Relaxed structures: C2/c Cu6Sn5(110) on Pnma Ru4Si3(001)

1 cell of Cu6Sn5(110) on 3 of Ru4Si3(001), with [1-10] along [1-10]; the film is strained by +1.0% and −3.7% in the plane and +1.5% along its normal. The learned potential PET-MAD placed the film on the substrate, for up to three pairs of terminations. DFT then relaxed up to 6 Å on each side of the interface, with the rest of the substrate held and the rest of the film rigid, and the same atoms of each slab alone.

The interface (24 Cu, 48 Ru, 36 Si and 20 Sn atoms), relaxed in r2SCAN+rVV10:
128
Lattice="4.0071 5.1723 0 -8.0143 5.1723 0 0 0 43.2" pbc="T T F"
Ru 1 1.693 7.343
Si -3.003 4.391 7.317
Si 1.004 4.391 7.317
Ru -3.008 6.865 7.343
Ru 0.999 6.865 7.343
Si -3.003 9.563 7.317
Si -1.004 0.82 8.301
Si -5.011 5.992 8.301
Si -1.004 5.992 8.301
Ru -5.008 3.535 8.389
Ru -1.001 3.535 8.389
Ru -5.008 8.707 8.389
Si -3.005 2.562 9.55
Si 1.002 2.562 9.55
Si -3.005 7.734 9.55
Ru -7.014 5.17 9.665
Ru -3.006 5.17 9.665
Ru 1.001 5.17 9.665
Ru -1.001 1.77 10.605
Ru -5.008 6.943 10.605
Ru -1.001 6.943 10.605
Si -5.008 4.485 10.912
Si -1 4.485 10.912
Si 3.007 4.485 10.912
Ru -3.004 3.389 11.808
Ru 1.003 3.389 11.808
Ru -3.004 8.561 11.808
Ru -7.013 5.968 12.276
Ru -3.005 5.968 12.276
Ru 1.002 5.968 12.276
Si -1.002 1.945 13.067
Si -5.009 7.117 13.067
Si -1.002 7.117 13.067
Ru -5.009 4.352 13.504
Ru -1.002 4.352 13.504
Ru 3.005 4.352 13.504
Ru -3.005 2.539 14.486
Ru 1.002 2.539 14.486
Si -7.012 5.148 14.542
Si -3.005 5.148 14.542
Si 1.002 5.148 14.542
Ru -3.005 7.711 14.486
Si -5.009 3.367 15.736
Si -1.002 3.367 15.736
Si -5.009 8.54 15.736
Ru -1.002 0.896 15.804
Ru -5.009 6.068 15.804
Ru -1.002 6.068 15.804
Ru -3.005 4.276 16.821
Ru 1.002 4.276 16.821
Ru -3.005 9.448 16.821
Si 1.002 1.805 16.89
Si -3.005 6.977 16.89
Si 1.002 6.977 16.89
Ru -1.007 2.632 18.132
Si -5.009 5.181 18.065
Si -1.009 5.192 18.077
Si 3.01 5.209 18.057
Ru -5.007 7.801 18.119
Ru -1 7.792 18.129
Ru -6.997 5.998 19.121
Ru -3.02 5.998 19.115
Ru 0.994 5.965 19.142
Si 1.004 3.233 19.549
Si -3.024 3.166 19.626
Si -3.002 8.378 19.592
Ru -5 4.378 20.34
Ru -1.06 4.373 20.347
Ru 3.031 4.396 20.295
Ru -0.975 1.801 20.798
Ru -1.038 6.943 20.817
Ru -4.996 6.992 20.809
Si -3.013 5.681 21.553
Si -6.979 5.855 21.63
Si 0.971 5.872 21.68
Ru 1.013 3.496 21.966
Ru -3.046 8.649 22.037
Ru -3.003 3.288 22.119
Ru -4.978 5.263 22.922
Ru 3.037 5.266 22.895
Si -1.09 7.826 22.99
Si -0.878 2.626 23.057
Ru -1.095 5.203 23.058
Si -5.067 7.816 23.085
Cu -3.01 6.953 24.137
Cu 1.132 4.266 24.357
Cu -2.905 9.572 24.486
Sn -3.232 4.264 24.662
Sn -1.126 0.764 25.435
Cu -5.024 6.143 25.366
Cu -0.867 3.521 25.494
Sn -0.44 6.221 25.464
Sn 1.612 2.87 26.449
Cu -2.898 2.716 26.711
Sn -3.243 7.834 26.724
Cu -6.892 5.365 26.761
Cu -0.617 2.021 27.644
Sn -4.544 4.7 27.731
Cu 3.099 4.535 27.86
Cu -0.963 7.164 27.892
Sn -1.375 4.508 28.103
Cu 1.031 3.556 28.941
Sn 1.268 6.237 28.948
Cu -2.954 6.349 29.14
Sn -7.13 5.922 29.396
Sn -4.676 8.203 30.008
Cu -0.932 2.637 30.154
Cu -4.833 5.38 30.453
Sn -1.062 7.863 30.454
Sn -2.46 4.405 31.408
Sn 0.67 4.254 31.489
Cu 1.135 6.958 31.54
Cu -2.802 9.513 31.606
Cu -3.185 6.944 31.744
Sn -0.428 1.129 32.337
Cu -4.902 8.819 32.688
Cu -0.883 6.237 32.77
Sn -5.393 6.134 33.02
Cu 1.378 5.452 33.693
Cu 0.999 2.901 33.773
Cu -2.902 5.415 33.877
Sn -2.673 8.041 34.15
Sn -3.258 2.784 34.202
Cu -0.921 1.695 34.917
Cu -4.959 4.569 34.986
Sn -0.726 4.473 35.116
Sn 2.877 4.163 35.481
Sn -6.526 6.465 35.914

The strained slab of C2/c Cu6Sn5(110) alone (24 Cu and 20 Sn atoms), relaxed in r2SCAN+rVV10:
44
Lattice="4.0071 5.1723 0 -8.0143 5.1723 0 0 0 25.6" pbc="T T F"
Sn -3.083 4.374 7.085
Cu 1.235 4.514 7.259
Cu -2.768 6.95 7.317
Sn -0.939 0.949 7.856
Sn -0.42 6.242 7.963
Cu -0.845 3.581 8.186
Cu -5.253 3.511 8.316
Cu -4.786 5.968 8.275
Sn 1.632 2.716 8.937
Cu -2.855 2.714 9.35
Cu -6.859 5.267 9.364
Sn -3.357 7.804 9.661
Cu -0.595 1.98 10.292
Cu 3.041 4.575 10.415
Sn -4.463 4.636 10.559
Cu -0.904 7.14 10.558
Sn -1.311 4.519 10.696
Cu 1.059 3.507 11.512
Sn 1.309 6.21 11.577
Cu -2.878 6.312 11.874
Sn -7.133 5.904 12.034
Sn -4.66 8.226 12.663
Cu -0.916 2.659 12.809
Cu -4.817 5.402 13.108
Sn -1.046 7.885 13.11
Sn 0.686 4.277 14.145
Sn -2.444 4.427 14.064
Cu 1.152 6.98 14.196
Cu -2.786 9.535 14.261
Cu -3.169 6.966 14.399
Sn -0.412 1.152 14.993
Cu -4.886 8.842 15.343
Cu -0.866 6.26 15.426
Sn -5.377 6.156 15.675
Cu 1.394 5.475 16.349
Cu 1.015 2.923 16.428
Cu -2.886 5.438 16.532
Sn -2.656 8.063 16.805
Sn -3.242 2.807 16.858
Cu -0.904 1.717 17.573
Cu -4.943 4.591 17.642
Sn -0.71 4.496 17.772
Sn 2.893 4.185 18.137
Sn -6.509 6.487 18.57

The interface (24 Cu, 48 Ru, 36 Si and 20 Sn atoms), relaxed in r2SCAN+rVV10:
128
Lattice="4.0071 5.1723 0 -8.0143 5.1723 0 0 0 43.2" pbc="T T F"
Si -3.004 2.55 7.274
Si 1.004 2.55 7.274
Si -3.004 7.722 7.274
Ru -7.008 5.031 7.373
Ru -3.001 5.031 7.373
Ru 1.006 5.031 7.373
Ru -0.999 1.786 8.194
Ru -5.006 6.959 8.194
Ru -0.999 6.959 8.194
Si -5.003 4.556 8.648
Si -0.996 4.556 8.648
Si 3.011 4.556 8.648
Ru -3.003 3.359 9.523
Ru 1.004 3.359 9.523
Ru -3.003 8.531 9.523
Ru -7.011 5.948 9.942
Ru -3.004 5.948 9.942
Ru 1.003 5.948 9.942
Si -0.999 1.975 10.649
Si -5.006 7.147 10.649
Si -0.999 7.147 10.649
Ru -5.009 4.358 11.152
Ru -1.002 4.358 11.152
Ru 3.006 4.358 11.152
Ru -3.005 2.539 12.142
Ru 1.002 2.539 12.142
Ru -3.005 7.711 12.142
Si -7.012 5.148 12.198
Si -3.005 5.148 12.198
Si 1.002 5.148 12.198
Si -5.009 3.367 13.391
Si -1.002 3.367 13.391
Si -5.009 8.54 13.391
Ru -1.002 0.896 13.46
Ru -5.009 6.068 13.46
Ru -1.002 6.068 13.46
Si 1.002 1.805 14.545
Ru -3.005 4.276 14.476
Ru 1.002 4.276 14.476
Si -3.005 6.977 14.545
Si 1.002 6.977 14.545
Ru -3.005 9.448 14.476
Si -5.009 5.197 15.738
Si -1.002 5.197 15.738
Si 3.005 5.197 15.738
Ru -1.002 2.633 15.795
Ru -5.009 7.806 15.795
Ru -1.002 7.806 15.795
Ru -7.013 5.992 16.776
Ru -3.005 5.992 16.776
Ru 1.002 5.992 16.776
Si -3.005 3.228 17.214
Si 1.002 3.227 17.214
Si -3.005 8.4 17.214
Ru -5.009 4.376 18.005
Ru -1.002 4.376 18.005
Ru 3.005 4.376 18.005
Ru -1.001 1.795 18.471
Ru -5.011 6.963 18.459
Ru -1.008 6.954 18.494
Si -3.006 5.831 19.317
Si -7.022 5.856 19.334
Si 1.005 5.851 19.313
Ru -3.004 3.388 19.71
Ru 0.995 3.441 19.691
Ru -3.003 8.599 19.706
Si -1.005 2.613 20.744
Ru -5.007 5.236 20.663
Ru -0.996 5.19 20.706
Ru 2.994 5.229 20.667
Si -5.008 7.799 20.684
Si -1.006 7.792 20.739
Ru 0.989 1.718 21.908
Si -3.014 4.393 21.895
Si 0.997 4.358 22.029
Ru 1.014 6.803 22.042
Ru -3.016 6.862 21.988
Si -2.991 9.606 21.983
Ru -4.995 3.568 22.979
Si -1.047 6.011 22.996
Ru -4.968 8.688 22.96
Si -0.917 0.809 23.073
Ru -1.064 3.521 23.102
Si -5.062 6.045 23.087
Cu -3.019 5.204 24.225
Cu 1.144 2.371 24.355
Cu -2.891 7.754 24.513
Sn -3.242 2.411 24.66
Cu -0.873 1.681 25.491
Sn 2.834 4.099 25.517
Cu -4.965 4.278 25.504
Sn -0.445 4.372 25.556
Sn -6.404 6.205 26.481
Cu 1.123 6.052 26.732
Sn -3.221 6.025 26.786
Cu -2.889 8.709 26.806
Cu 3.401 5.364 27.707
Sn -0.532 8.023 27.796
Cu -4.91 7.874 27.914
Cu -0.946 5.335 27.96
Sn -1.377 2.664 28.146
Cu 1.039 1.728 28.985
Sn 1.279 4.404 29.005
Cu -2.943 4.513 29.192
Sn -3.117 9.26 29.456
Sn -4.667 6.371 30.064
Cu -0.922 0.805 30.21
Cu -4.824 3.548 30.509
Sn -1.052 6.031 30.511
Sn 0.68 2.422 31.546
Sn -2.45 2.573 31.464
Cu 1.145 5.126 31.597
Cu -2.792 7.681 31.662
Cu -3.175 5.111 31.8
Sn -4.426 9.642 32.393
Cu -4.892 6.987 32.744
Cu -0.873 4.405 32.826
Sn -5.383 4.302 33.076
Cu 1.387 3.62 33.749
Cu -7.005 6.241 33.829
Cu -2.893 3.583 33.933
Sn -2.663 6.209 34.206
Sn 0.759 6.125 34.258
Cu 3.096 5.035 34.973
Cu -0.942 7.909 35.042
Sn -0.716 2.641 35.172
Sn -5.128 7.503 35.538
Sn -6.516 4.633 35.971

The interface (24 Cu, 48 Ru, 36 Si and 20 Sn atoms), relaxed in r2SCAN+rVV10:
128
Lattice="4.0071 5.1723 0 -8.0143 5.1723 0 0 0 43.2" pbc="T T F"
Ru -0.998 2.197 7.39
Ru -5.005 7.369 7.39
Ru -0.998 7.369 7.39
Si -5.008 4.886 7.474
Si -1.001 4.886 7.474
Si 3.006 4.886 7.474
Ru -2.999 3.312 8.176
Ru 1.008 3.312 8.176
Ru -2.999 8.485 8.176
Ru -7.013 5.832 8.613
Ru -3.005 5.832 8.613
Ru 1.002 5.832 8.613
Si -1 1.732 9.666
Si -5.007 6.904 9.666
Si -1 6.904 9.666
Ru -5.007 4.321 9.897
Ru -1 4.321 9.897
Ru 3.007 4.321 9.897
Ru -3.005 2.518 10.814
Ru 1.002 2.518 10.814
Ru -3.005 7.69 10.814
Si -7.011 5.127 10.916
Si -3.004 5.127 10.916
Si 1.003 5.127 10.916
Si -5.009 3.367 12.1
Si -1.002 3.367 12.1
Si -5.009 8.54 12.1
Ru -1.002 0.896 12.169
Ru -5.009 6.068 12.169
Ru -1.002 6.068 12.169
Ru -3.005 4.276 13.185
Ru 1.002 4.276 13.185
Ru -3.005 9.448 13.185
Si 1.002 1.805 13.254
Si -3.005 6.977 13.254
Si 1.002 6.977 13.254
Si -5.009 5.197 14.447
Si -1.002 5.197 14.447
Si 3.005 5.197 14.447
Ru -1.002 2.633 14.504
Ru -5.009 7.806 14.504
Ru -1.002 7.806 14.504
Ru -7.013 5.992 15.485
Ru -3.005 5.992 15.485
Ru 1.002 5.992 15.485
Si -3.005 3.228 15.923
Si 1.002 3.227 15.923
Si -3.005 8.4 15.923
Ru -5.009 4.376 16.714
Ru -1.002 4.376 16.714
Ru 3.005 4.376 16.714
Ru -1.002 1.79 17.195
Ru -5.009 6.962 17.195
Ru -1.002 6.962 17.195
Si -7.012 5.836 18.002
Si -3.006 5.867 18.008
Si 1.002 5.877 18.035
Ru -3.01 3.453 18.374
Ru 1.005 3.455 18.367
Ru -2.998 8.586 18.407
Si -1.004 2.64 19.428
Ru -5.018 5.207 19.442
Ru -1.006 5.22 19.407
Ru 3.02 5.201 19.427
Si -5.01 7.81 19.453
Si -0.991 7.788 19.452
Ru 0.981 1.779 20.63
Si -3.016 4.392 20.622
Si 1.003 4.415 20.573
Ru 1.017 6.915 20.607
Si -3.006 9.586 20.615
Ru -2.99 6.866 20.666
Ru -1.028 3.512 21.729
Si -5.017 6.043 21.741
Si -0.986 0.916 21.828
Ru -4.99 3.388 21.811
Ru -5.007 8.611 21.782
Si -1.004 6.051 21.897
Ru 1.047 5.232 22.863
Ru -6.991 5.261 22.875
Si -3.043 7.763 22.894
Si -2.916 2.552 22.951
Si 0.939 2.608 22.97
Ru -3.086 5.219 23.011
Cu -5.034 6.952 24.054
Cu -0.857 4.06 24.229
Cu 3.113 4.31 24.41
Sn -5.245 4.149 24.565
Cu -2.878 3.409 25.372
Sn 0.833 5.818 25.414
Cu -6.966 6.045 25.385
Sn -2.441 6.114 25.429
Sn -0.398 2.771 26.376
Cu -0.872 7.778 26.616
Cu 3.132 5.276 26.698
Sn -5.215 7.761 26.652
Cu -2.61 1.925 27.596
Sn -6.535 4.589 27.679
Cu 1.108 4.433 27.803
Cu -2.948 7.072 27.838
Sn -3.374 4.397 28.032
Cu -0.96 3.465 28.873
Sn -0.726 6.14 28.893
Cu -4.942 6.251 29.07
Sn 2.896 5.819 29.344
Sn 1.348 2.935 29.948
Cu -2.922 2.541 30.094
Cu -6.823 5.284 30.393
Sn -3.051 7.766 30.395
Sn -4.45 4.309 31.349
Sn -1.319 4.158 31.43
Cu 3.223 4.244 31.546
Cu -0.854 6.861 31.481
Cu -5.174 6.847 31.684
Sn 1.589 6.205 32.277
Cu 1.123 3.551 32.628
Cu -2.872 6.141 32.71
Sn 0.632 0.865 32.96
Cu -0.612 5.356 33.634
Cu -0.99 2.804 33.713
Cu -4.892 5.319 33.817
Sn -4.662 7.944 34.09
Sn -1.24 7.86 34.142
Cu 1.097 6.771 34.858
Cu -2.941 9.645 34.926
Sn -2.715 4.377 35.057
Sn 0.887 4.066 35.422
Sn -0.501 1.196 35.855
